Sr2Sc2CuAgTe6 (Amm2)

Sr2Sc2CuAgTe6 was built from SrScCuTe3 (Cmcm; itself a constructed crystal) by replacing 50% of the Cu by Ag in an ordered pattern.

Method
VASP relaxed the cell in HSE06, with PBE PAW potentials (Sc_sv, Cu, Sr_sv, Ag, Te_GW), a 500 eV cutoff, Gaussian smearing of 0.02 eV, 25% exact exchange screened at 0.2 1/Å, and energies, forces and stresses corrected to twice the k-points along each axis by r2SCAN's change. A copy was also relaxed with r2SCAN (VASP).

Computing times, on virtual CPUs of a shared Intel Xeon server
Method | k-points | One run
HSE06 (VASP) | 3×3×1 | 5.2 min on 16 CPUs
r2SCAN (VASP) | 6×6×2 | 4.2 min on 16 CPUs
SCAN+rVV10 (VASP) | 6×6×2 | 15 min on 8 CPUs
PBE0 (VASP) | 4×4×1 | 11 min on 16 CPUs
One run is the wall time to compute the 12-atom cell from scratch, at fixed geometry with those k-points, plus any analysis of its bands, orbitals and charges, which differs between methods. Semilocal runs correct the energies, forces and stresses of HSE06 (VASP) for a coarse k-mesh, and a single run's time leaves them out.

Spin-orbit coupling is left out of the properties listed below, though the crystal holds Te. The HSE06 k-mesh is coarse, which can put its gap about 0.1 eV off.

Structure
{"space_group": "Amm2 (No. 38)", "abc_angstrom": [11.015, 4.302, 14.455], "angles": [90, 90, 90], "sites": [["Sc", "4c", 0.2484, 0, 0.9995], ["Ag", "2b", 0.5, 0, 0.5328], ["Cu", "2a", 0, 0, 0.4711], ["Sr", "2b", 0.5, 0, 0.2388], ["Sr", "2a", 0, 0, 0.7574], ["Te", "2b", 0.5, 0, 0.9133], ["Te", "2a", 0, 0, 0.0767], ["Te", "4c", 0.1941, 0, 0.3659], ["Te", "4c", 0.2934, 0, 0.6396]]}

Properties
Property | Method and value
Band gap (eV) | HSE06 gives 1.08, r2SCAN gives 0.62
Formation energy (eV/atom) | HSE06 gives −1.306, r2SCAN gives −1.297
Volume per atom (Å³) | HSE06 gives 28.54, r2SCAN gives 28.83

In HSE06 the gap is indirect; the valence edge is mainly Te p. PBE0 typically makes a semiconductor's gap 0.5 eV too wide. The hybrid PBE0 in the program VASP disagrees on the band gap, giving 1.66 eV. PBEsol in the program VASP disagrees on the band gap, giving 0.19 eV.

Stability
At 0 K, the machine-learned potential PET-OMAD-S finds no imaginary vibration in a supercell of 48 atoms.